Relaxed structures: InOBr on GeSe

In the stack, the two sheets are strained by up to about 3% to share a cell.

The stack (Br14Ge12In14O14Se12), relaxed in r2SCAN+rVV10:
66
Lattice="9.0296 0 0 0.3671 11.4897 0 0 0 25.883" pbc="T T F"
Ge 2.586 1.933 6.999
Ge 7.097 1.932 7.014
Ge 2.711 5.763 6.992
Ge 7.223 5.76 7.007
Ge 2.829 9.591 7.009
Ge 7.342 9.592 7.018
Se 4.371 3.807 7.108
Se 8.884 3.805 7.126
Se 4.495 7.638 7.1
Se 9.004 7.638 7.121
Se 4.616 11.463 7.074
Se 9.128 11.466 7.111
Ge 4.773 0.014 9.542
Se 2.065 1.894 9.466
Se 6.565 1.887 9.483
Se 2.178 5.73 9.452
Se 6.69 5.714 9.472
Se 6.815 9.549 9.493
Se 2.301 9.556 9.485
Ge 0.271 0.024 9.577
Ge 4.895 3.846 9.58
Ge 0.393 3.851 9.592
Ge 0.513 7.683 9.588
Ge 5.029 7.673 9.569
Br 4.827 0.179 12.984
Br 0.997 1.81 12.976
Br 6.233 3.457 12.973
Br 2.406 5.085 12.982
Br 7.615 6.741 12.966
Br 3.788 8.383 12.977
Br 9.005 10.016 12.964
In 0.311 0.167 14.948
In 6.916 5.101 14.948
In 8.312 8.377 14.947
In 5.525 1.815 14.958
In 1.704 3.455 14.956
In 3.098 6.739 14.955
In 4.495 10.017 14.958
O 7.433 0.991 15.577
O 3.614 2.633 15.578
O 8.824 4.277 15.576
O 5.007 5.918 15.575
O 1.19 7.558 15.576
O 6.403 9.198 15.575
O 2.585 10.839 15.577
O 4.824 0.17 16.286
O 1.008 1.813 16.282
O 6.22 3.457 16.282
O 2.402 5.097 16.288
O 7.614 6.738 16.282
O 3.796 8.378 16.287
O 9.009 10.019 16.279
In 2.915 0.993 16.909
In 8.129 2.634 16.907
In 4.311 4.276 16.907
In 0.492 5.916 16.909
In 5.706 7.558 16.91
In 1.886 9.199 16.909
In 7.101 10.839 16.908
Br 7.431 0.992 18.88
Br 3.614 2.634 18.881
Br 8.824 4.274 18.883
Br 5.008 5.917 18.881
Br 1.189 7.558 18.882
Br 6.403 9.2 18.883
Br 2.585 10.84 18.882
